Relaxed structures from a DFT study of Sn on B's site beside Cl on N's site in free-standing monolayer h-BN

They can include metastable forms and reference structures, such as a clean host or a free molecule. Learned potentials proposed many of the starting structures, and made any amorphous part.

A slab (B80ClN80Sn, charge -1), relaxed in HSE06:
162
Lattice="22.4557 0 0 -11.2278 19.4472 0 0 0 16" pbc="T T F"
Cl 0.474 1.676 6.125
B 1.26 2.179 7.716
B 7.484 -0.001 8.028
B 9.979 -0.001 8.044
N 1.236 3.604 8.045
N -3.743 16.562 8.041
N -1.249 16.563 8.042
B -4.995 17.284 8.05
B -2.498 17.284 8.031
N -4.984 18.725 8.021
N -2.493 18.725 8.024
B -6.238 19.444 8.045
B 12.475 -0.001 8.085
N 2.475 1.438 8.078
N 4.983 1.44 8.081
N 7.482 1.441 8.052
N 9.98 1.441 8.064
N 12.476 1.441 8.104
B 3.717 2.154 8.09
B 6.225 2.158 8.078
B 8.728 2.16 8.074
B 11.228 2.16 8.098
N 3.736 3.601 8.085
N 6.234 3.602 8.107
N 8.731 3.602 8.113
N 11.228 3.602 8.134
B 2.481 4.313 8.121
B 4.979 4.316 8.12
B 7.479 4.32 8.13
B 9.978 4.322 8.143
N -1.25 12.241 8.143
B -2.498 12.962 8.128
B -0.002 12.961 8.131
N -4.992 14.403 8.128
N -2.497 14.401 8.085
N -0.002 14.401 8.094
N 2.492 14.401 8.143
B -3.746 15.124 8.081
B -1.25 15.122 8.07
B 1.246 15.122 8.102
N -6.238 16.563 8.11
N 1.245 16.563 8.08
B -0.002 17.284 8.054
B 2.494 17.284 8.112
N -7.466 18.722 8.08
N -0.001 18.725 8.052
N 2.491 18.725 8.109
N 14.973 1.44 8.178
B 13.727 2.159 8.151
B 16.228 2.155 8.246
N 13.725 3.601 8.178
B 0.004 4.307 8.233
B 12.477 4.322 8.171
B 14.976 4.319 8.222
N 2.491 5.759 8.206
N 4.987 5.761 8.169
N 7.484 5.763 8.171
N 9.98 5.764 8.186
N 12.476 5.763 8.206
N 14.972 5.761 8.237
B 1.244 6.475 8.229
B 3.736 6.476 8.203
B 6.233 6.481 8.19
B 8.73 6.484 8.2
B 11.227 6.485 8.216
B 13.725 6.483 8.233
N 1.245 7.92 8.232
N 3.74 7.921 8.225
N 6.236 7.923 8.229
N 8.732 7.925 8.246
B -4.988 8.639 8.246
B -2.494 8.637 8.243
B -0.002 8.637 8.232
B 2.492 8.639 8.225
B 4.987 8.641 8.233
N -4.991 10.082 8.225
N -2.496 10.08 8.207
N -0.002 10.08 8.203
N 2.493 10.081 8.214
N 4.988 10.083 8.244
B -6.239 10.807 8.237
B -3.744 10.801 8.197
B -1.249 10.8 8.185
B 1.245 10.8 8.192
B 3.74 10.802 8.222
N -6.24 12.246 8.219
N -3.744 12.242 8.159
N 1.245 12.241 8.16
N 3.74 12.242 8.208
B -4.993 12.965 8.168
B 2.493 12.962 8.169
B 4.988 12.964 8.242
N -7.489 14.412 8.245
N 4.985 14.402 8.234
B -6.243 15.128 8.16
B 3.741 15.123 8.177
N 3.737 16.562 8.16
B -7.493 17.289 8.171
B 4.988 17.283 8.223
N 4.98 18.723 8.211
B -8.722 19.433 8.232
B 3.741 19.444 8.162
N 17.47 1.438 8.314
N 16.222 3.599 8.254
B 17.476 4.312 8.295
N -2.49 5.749 8.305
N 0 5.756 8.26
N 17.469 5.756 8.278
B -3.735 6.471 8.282
B -1.245 6.472 8.283
B 16.223 6.478 8.256
N -3.741 7.916 8.257
N -1.248 7.917 8.258
N 11.228 7.926 8.258
N 13.723 7.925 8.257
N 16.219 7.921 8.254
B 7.484 8.646 8.255
B 9.979 8.649 8.276
B 12.475 8.649 8.276
B 14.971 8.646 8.259
N 7.485 10.087 8.289
N 9.98 10.089 8.324
N 12.474 10.09 8.312
N 14.969 10.087 8.265
B 6.236 10.806 8.273
B 8.733 10.813 8.33
B 11.227 10.817 8.347
B 13.721 10.815 8.299
N 6.235 12.245 8.286
N 13.719 12.254 8.319
B -7.489 12.975 8.262
B 7.484 12.971 8.344
B -8.738 15.147 8.339
B 6.235 15.125 8.304
N -8.736 16.578 8.325
N 6.226 16.56 8.308
B 6.231 19.441 8.307
B 18.733 2.147 8.399
N -1.23 3.576 8.407
N 18.722 3.592 8.355
B -2.478 4.299 8.36
N 8.733 12.252 8.374
N 11.227 12.255 8.404
B 9.981 12.985 8.433
B 12.472 12.988 8.391
N 7.48 14.406 8.369
N 12.472 14.424 8.444
B 7.476 17.283 8.434
N 7.452 18.719 8.428
N 9.981 14.42 8.515
B 8.729 15.138 8.475
N 8.717 16.565 8.546
N 19.975 1.433 8.556
B -1.205 2.135 8.583
B 11.228 15.169 8.566
B -9.97 17.344 8.569
N -9.882 18.755 8.622
N 11.23 16.598 8.722
B 8.699 19.416 8.689
B 9.952 17.319 8.799
N 9.836 18.699 9.071
Sn 0.108 0.511 9.875

A slab (B80ClN80Sn, charge +1), relaxed in rev-vdW-DF2:
162
Lattice="22.5838 0 0 -11.2919 19.5581 0 0 0 16" pbc="T T F"
Cl -0.001 1.308 6.484
B 1.438 2.224 7.36
B 21.146 2.223 7.362
N -1.272 3.619 7.433
N 1.272 3.619 7.434
B 0 4.348 7.423
N 0 5.777 7.506
B 10.042 -0.001 7.624
B 12.541 -0.001 7.624
N 10.041 1.449 7.647
N 12.543 1.449 7.647
B 2.54 4.362 7.596
B 20.043 4.362 7.591
N -2.516 5.793 7.607
N 2.516 5.793 7.617
B -1.26 6.518 7.562
B 1.26 6.518 7.568
N -1.255 7.956 7.587
N 1.255 7.956 7.595
B -2.513 8.689 7.621
B 0 8.687 7.589
B 2.513 8.689 7.636
N -2.51 10.133 7.625
N 0 10.13 7.601
N 2.51 10.133 7.64
B -1.255 10.859 7.609
B 1.255 10.859 7.617
N -1.254 12.305 7.609
N 1.254 12.305 7.615
B -2.509 13.031 7.625
B 0 13.031 7.606
B 2.509 13.031 7.635
N -2.507 14.479 7.619
N 0 14.479 7.6
N 2.508 14.479 7.626
B -3.76 15.204 7.643
B -1.253 15.204 7.603
B 1.253 15.204 7.606
N -3.757 16.654 7.631
N -1.252 16.654 7.6
N 1.253 16.654 7.602
N 3.758 16.654 7.639
B -2.503 17.379 7.613
B 0 17.38 7.601
B 2.503 17.379 7.617
N -5 18.829 7.65
N -2.501 18.83 7.62
N 0 18.831 7.611
N 2.501 18.83 7.623
B -3.747 19.556 7.642
B 3.747 19.556 7.646
N 2.537 1.429 7.702
N 5.04 1.447 7.722
N 7.54 1.449 7.667
N 15.044 1.449 7.668
N 17.543 1.447 7.726
N 20.047 1.429 7.707
B 3.812 2.178 7.714
B 6.298 2.177 7.7
B 8.793 2.177 7.67
B 11.292 2.177 7.661
B 13.79 2.177 7.669
B 16.286 2.177 7.7
B 18.772 2.178 7.716
N 3.776 3.621 7.672
N 6.284 3.624 7.712
N 8.788 3.625 7.7
N 11.292 3.626 7.692
N 13.795 3.625 7.695
N 16.3 3.625 7.705
N 18.807 3.621 7.667
B 5.04 4.354 7.698
B 7.541 4.353 7.716
B 10.041 4.353 7.711
B 12.542 4.353 7.707
B 15.043 4.353 7.707
B 17.543 4.354 7.689
N 5.026 5.797 7.7
N 7.533 5.799 7.734
N 10.039 5.8 7.741
N 12.544 5.801 7.736
N 15.05 5.8 7.72
N 17.558 5.797 7.684
B 3.777 6.525 7.668
B 6.284 6.526 7.725
B 13.795 6.527 7.739
B 16.299 6.526 7.707
B 18.806 6.525 7.652
N -3.768 7.966 7.651
N 3.768 7.965 7.672
N 6.278 7.971 7.736
N 16.306 7.971 7.713
B 5.025 8.695 7.708
B 15.05 8.699 7.745
B 17.558 8.695 7.685
N -5.021 10.14 7.687
N 5.021 10.14 7.71
B -3.766 10.861 7.655
B 3.766 10.861 7.673
B 6.276 10.867 7.748
B 16.307 10.867 7.727
N -6.275 12.314 7.733
N -3.764 12.308 7.653
N 3.764 12.308 7.669
B -5.018 13.033 7.689
B 5.018 13.033 7.706
N -5.015 14.481 7.684
N 5.015 14.481 7.698
B -6.268 15.203 7.736
B 3.76 15.203 7.652
N -6.262 16.652 7.728
N 6.261 16.652 7.741
B -5.007 17.376 7.664
B 5.007 17.376 7.674
N 5 18.829 7.658
B -6.24 19.549 7.692
B 6.24 19.549 7.701
B 8.789 6.527 7.75
B 11.292 6.527 7.754
N 8.785 7.974 7.774
N 11.292 7.975 7.784
N 13.798 7.974 7.76
B 7.533 8.699 7.765
B 10.039 8.701 7.796
B 12.544 8.701 7.788
N 7.531 10.146 7.779
N 10.038 10.149 7.826
N 12.545 10.149 7.818
N 15.052 10.146 7.76
B 8.785 10.873 7.818
B 11.292 10.875 7.847
B 13.798 10.873 7.804
N 6.274 12.314 7.752
N 8.785 12.323 7.844
N 13.798 12.323 7.831
B -7.529 13.04 7.788
B 7.528 13.039 7.804
N -7.527 14.489 7.798
N 7.526 14.489 7.812
B 6.267 15.203 7.75
B -7.509 17.369 7.813
B 7.509 17.369 7.825
N -7.486 18.822 7.761
N 7.486 18.823 7.773
N 11.292 12.325 7.892
B 10.039 13.05 7.9
B 12.545 13.05 7.894
B -8.779 15.212 7.892
B 8.778 15.212 7.903
N -8.772 16.662 7.929
N 8.772 16.662 7.94
B -8.721 19.516 7.949
N 10.039 14.503 7.963
N 12.544 14.503 7.957
B 11.292 15.235 8.043
B 8.721 19.517 7.958
N 11.292 16.692 8.207
B -10.003 17.395 8.179
B 10.004 17.395 8.185
N -9.886 18.828 8.383
N 9.887 18.829 8.389
Sn 0.003 0.303 9.516

A slab (B80ClN80Sn, net moment 1 μB), relaxed in rev-vdW-DF2:
162
Lattice="22.5838 0 0 -11.2919 19.5581 0 0 0 16" pbc="T T F"
Cl 0.219 1.562 6.312
B 1.378 2.231 7.534
N 2.533 1.449 7.889
N 1.257 3.614 7.939
B 7.539 -0.001 7.958
B 10.042 -0.001 7.961
B 12.545 -0.001 7.999
N 5.035 1.449 7.996
N 7.538 1.45 7.979
N 10.042 1.45 7.977
N 12.546 1.45 8.012
B 3.788 2.176 7.984
B 6.287 2.175 8.007
B 8.79 2.176 7.994
B 11.294 2.176 8.005
N 3.774 3.624 8.018
N 6.282 3.625 8.045
N 8.789 3.626 8.035
N 11.295 3.626 8.041
N -2.508 14.48 8.038
N 0 14.479 8.027
B -3.763 15.207 8.041
B -1.254 15.205 8.009
B 1.254 15.204 8.031
N -3.76 16.655 7.992
N -1.253 16.654 7.974
N 1.253 16.654 8.005
B -5.014 17.38 7.998
B -2.506 17.38 7.967
B 0.001 17.38 7.976
B 2.506 17.38 8.043
N -7.496 18.829 7.987
N -5.003 18.83 7.955
N -2.502 18.831 7.952
N 0.001 18.831 7.966
N 2.503 18.83 8.036
B -6.252 19.554 7.958
N 15.048 1.449 8.117
B 13.797 2.175 8.068
N 13.8 3.625 8.093
B 2.519 4.344 8.057
B 5.03 4.349 8.065
B 7.536 4.351 8.063
B 10.042 4.352 8.058
B 12.547 4.352 8.082
N 5.025 5.796 8.123
N 7.534 5.8 8.11
N 10.041 5.802 8.107
N 12.548 5.802 8.123
B 6.28 6.523 8.137
B 8.787 6.527 8.133
B 11.294 6.528 8.138
N 0 10.129 8.146
B -1.254 10.856 8.134
B 1.254 10.856 8.13
N -3.764 12.309 8.126
N -1.255 12.305 8.091
N 1.254 12.304 8.094
N 3.763 12.308 8.145
B -5.019 13.038 8.142
B -2.509 13.032 8.084
B 0 13.03 8.068
B 2.508 13.031 8.102
N -5.018 14.485 8.101
N 2.507 14.479 8.074
B -6.273 15.213 8.133
B 3.761 15.205 8.117
N -6.269 16.659 8.072
N 3.758 16.654 8.104
B -7.524 17.385 8.114
B -8.743 19.548 8.095
B 3.753 19.556 8.107
B 16.296 2.173 8.211
N 16.306 3.623 8.209
B 0.005 4.318 8.183
B 15.053 4.35 8.153
N 0.002 5.768 8.209
N 2.512 5.785 8.157
N 15.055 5.799 8.169
N 17.564 5.792 8.237
B -1.252 6.502 8.244
B 1.255 6.505 8.174
B 3.769 6.515 8.156
B 13.801 6.527 8.16
B 16.309 6.521 8.202
B 18.82 6.511 8.245
N -3.763 7.959 8.216
N -1.253 7.951 8.213
N 1.254 7.953 8.175
N 3.766 7.962 8.174
N 6.278 7.971 8.175
N 8.787 7.975 8.183
N 11.294 7.977 8.191
N 13.801 7.975 8.195
N 16.31 7.97 8.204
B -5.018 8.691 8.205
B -2.508 8.682 8.2
B 0 8.68 8.178
B 2.51 8.683 8.168
B 5.021 8.691 8.18
B 7.532 8.699 8.198
B 10.04 8.703 8.215
B 12.547 8.704 8.216
B 15.055 8.7 8.209
N -5.019 10.139 8.191
N -2.508 10.131 8.164
N 2.509 10.132 8.153
N 5.02 10.139 8.187
N 7.532 10.147 8.235
N 15.055 10.149 8.227
B -6.274 10.87 8.206
B -3.763 10.861 8.161
B 3.764 10.86 8.161
B 6.275 10.868 8.219
N -6.275 12.318 8.196
N 6.274 12.315 8.234
B -7.529 13.05 8.239
B 5.017 13.035 8.186
N -7.53 14.498 8.223
N 5.014 14.482 8.183
B 5.009 17.378 8.192
N 4.999 18.829 8.188
N 17.542 1.447 8.327
B 17.559 4.345 8.269
N -2.507 5.778 8.278
N 10.04 10.152 8.271
N 12.547 10.153 8.264
B 8.786 10.878 8.279
B 11.293 10.881 8.301
B 13.8 10.879 8.262
N 8.786 12.326 8.331
N 13.799 12.329 8.291
B 7.528 13.044 8.301
N 7.524 14.49 8.337
B -8.784 15.233 8.308
B 6.267 15.207 8.27
N -8.783 16.68 8.282
N 6.258 16.654 8.294
B 6.242 19.551 8.324
B 18.784 2.171 8.447
N -1.243 3.593 8.432
N 18.813 3.616 8.369
B 20.071 4.334 8.363
N 11.293 12.33 8.365
B 10.04 13.06 8.394
B 12.545 13.063 8.358
N 12.544 14.514 8.411
N 10.04 14.509 8.481
B 8.776 15.22 8.453
B 11.293 15.254 8.528
N 8.763 16.661 8.55
B -10.021 17.437 8.51
B 7.505 17.375 8.451
N 7.473 18.825 8.484
N -9.922 18.878 8.522
N 20.025 1.442 8.672
B 21.241 2.186 8.685
N 11.296 16.706 8.678
B 10.003 17.403 8.789
B 8.703 19.521 8.767
N 9.877 18.798 9.092
Sn 0.109 0.516 9.688

A slab (B80ClN80Sn, charge -1), relaxed in rev-vdW-DF2:
162
Lattice="22.5838 0 0 -11.2919 19.5581 0 0 0 16" pbc="T T F"
Cl 0.47 1.663 6.116
B 1.239 2.176 7.739
B 7.526 -0.002 7.975
B 10.037 -0.001 7.977
B 12.548 -0.001 8.017
N 5.008 1.447 8.043
N 7.524 1.449 7.99
N 10.037 1.449 7.993
N 12.549 1.449 8.035
B 6.258 2.169 8.022
B 8.777 2.172 8.003
B 11.293 2.173 8.027
N 1.239 3.622 8.035
N 3.754 3.62 8.038
N 6.268 3.621 8.039
N 8.781 3.622 8.036
N -2.51 14.484 8.038
N 0 14.485 8.031
B -3.767 15.21 8.042
B -1.256 15.21 8.013
B 1.255 15.21 8.037
N -3.764 16.657 8
N -1.254 16.658 7.982
N 1.255 16.658 8.014
B -5.024 17.383 8.018
B -2.511 17.383 7.977
B 0 17.383 7.989
B 2.511 17.383 8.047
N -5.013 18.831 7.983
N -2.507 18.832 7.965
N 0.001 18.833 7.983
N 2.509 18.833 8.043
B -6.275 19.554 8.017
N 2.482 1.443 8.085
N 15.062 1.448 8.117
B 3.732 2.164 8.063
B 13.808 2.171 8.087
N 11.293 3.623 8.062
N 13.805 3.622 8.117
B 2.492 4.335 8.081
B 5.005 4.339 8.054
B 7.521 4.344 8.053
B 10.035 4.346 8.068
B 12.55 4.346 8.107
N 2.504 5.791 8.146
N 5.015 5.793 8.091
N 7.526 5.795 8.09
N 10.037 5.796 8.113
N 12.548 5.796 8.147
B 3.757 6.513 8.129
B 6.268 6.517 8.108
B 8.78 6.52 8.124
N 3.762 7.966 8.145
N 6.273 7.968 8.146
N -0.001 10.139 8.144
N 2.509 10.14 8.139
B -1.255 10.863 8.134
B 1.254 10.863 8.125
B 3.763 10.864 8.148
N -3.764 12.312 8.124
N -1.255 12.312 8.091
N 1.254 12.312 8.093
N 3.763 12.313 8.139
B -5.021 13.04 8.14
B -2.511 13.037 8.083
B -0.001 13.036 8.07
B 2.509 13.037 8.101
N -5.019 14.486 8.101
N 2.508 14.485 8.076
B -6.278 15.214 8.143
B 3.765 15.21 8.115
N -6.273 16.657 8.094
N 3.762 16.658 8.098
N -7.51 18.828 8.075
B 3.767 19.556 8.099
B 16.325 2.168 8.19
N 16.318 3.62 8.203
B 0.005 4.336 8.21
B 15.064 4.343 8.169
N 0.001 5.792 8.223
N 15.059 5.794 8.191
N 17.571 5.79 8.242
B -3.755 6.51 8.248
B -1.25 6.512 8.246
B 1.253 6.514 8.177
B 11.292 6.522 8.154
B 13.804 6.52 8.184
B 16.317 6.516 8.218
N -3.761 7.963 8.224
N -1.254 7.965 8.215
N 1.254 7.967 8.169
N 8.783 7.97 8.174
N 11.292 7.971 8.204
N 13.802 7.97 8.216
N 16.312 7.967 8.22
B -5.015 8.69 8.215
B -2.507 8.688 8.204
B 0 8.689 8.178
B 2.508 8.689 8.151
B 5.016 8.691 8.152
B 7.527 8.695 8.181
B 10.037 8.698 8.219
B 12.547 8.698 8.234
B 15.058 8.695 8.226
N -5.018 10.14 8.196
N -2.509 10.139 8.166
N 5.018 10.141 8.167
N 7.529 10.144 8.224
N 15.055 10.145 8.24
B -6.274 10.869 8.212
B -3.764 10.864 8.162
B 6.273 10.868 8.206
N -6.275 12.316 8.198
N 6.273 12.315 8.228
B -7.531 13.049 8.249
B 5.019 13.039 8.181
N -7.53 14.493 8.237
N 5.016 14.485 8.178
B -7.535 17.387 8.165
B 5.02 17.382 8.165
N 5.013 18.831 8.152
B -8.77 19.544 8.242
B 6.272 19.552 8.25
N 17.576 1.447 8.259
B 18.846 2.161 8.347
N 18.831 3.614 8.314
B -2.491 4.327 8.328
B 17.578 4.337 8.252
N -2.502 5.785 8.274
N 10.038 10.146 8.279
N 12.546 10.147 8.282
B 8.783 10.875 8.281
B 11.292 10.877 8.317
B 13.8 10.876 8.277
N 8.784 12.321 8.338
N 13.799 12.323 8.306
B 7.528 13.045 8.301
N 7.525 14.489 8.333
B -8.786 15.232 8.339
B 6.273 15.212 8.257
N -8.784 16.671 8.33
N 6.266 16.656 8.26
N -1.235 3.601 8.381
N 11.292 12.323 8.388
B 10.039 13.058 8.413
B 12.544 13.06 8.383
N 12.545 14.504 8.446
B 7.523 17.382 8.391
N 7.501 18.827 8.376
N 20.098 1.442 8.502
B -1.204 2.153 8.54
N 10.038 14.5 8.505
B 8.781 15.224 8.453
N 8.77 16.66 8.521
B 11.293 15.253 8.568
B -10.024 17.44 8.584
N -9.931 18.856 8.645
B 8.754 19.53 8.641
N 11.295 16.69 8.729
B 10.011 17.418 8.783
N 9.894 18.81 9.037
Sn 0.1 0.526 9.884
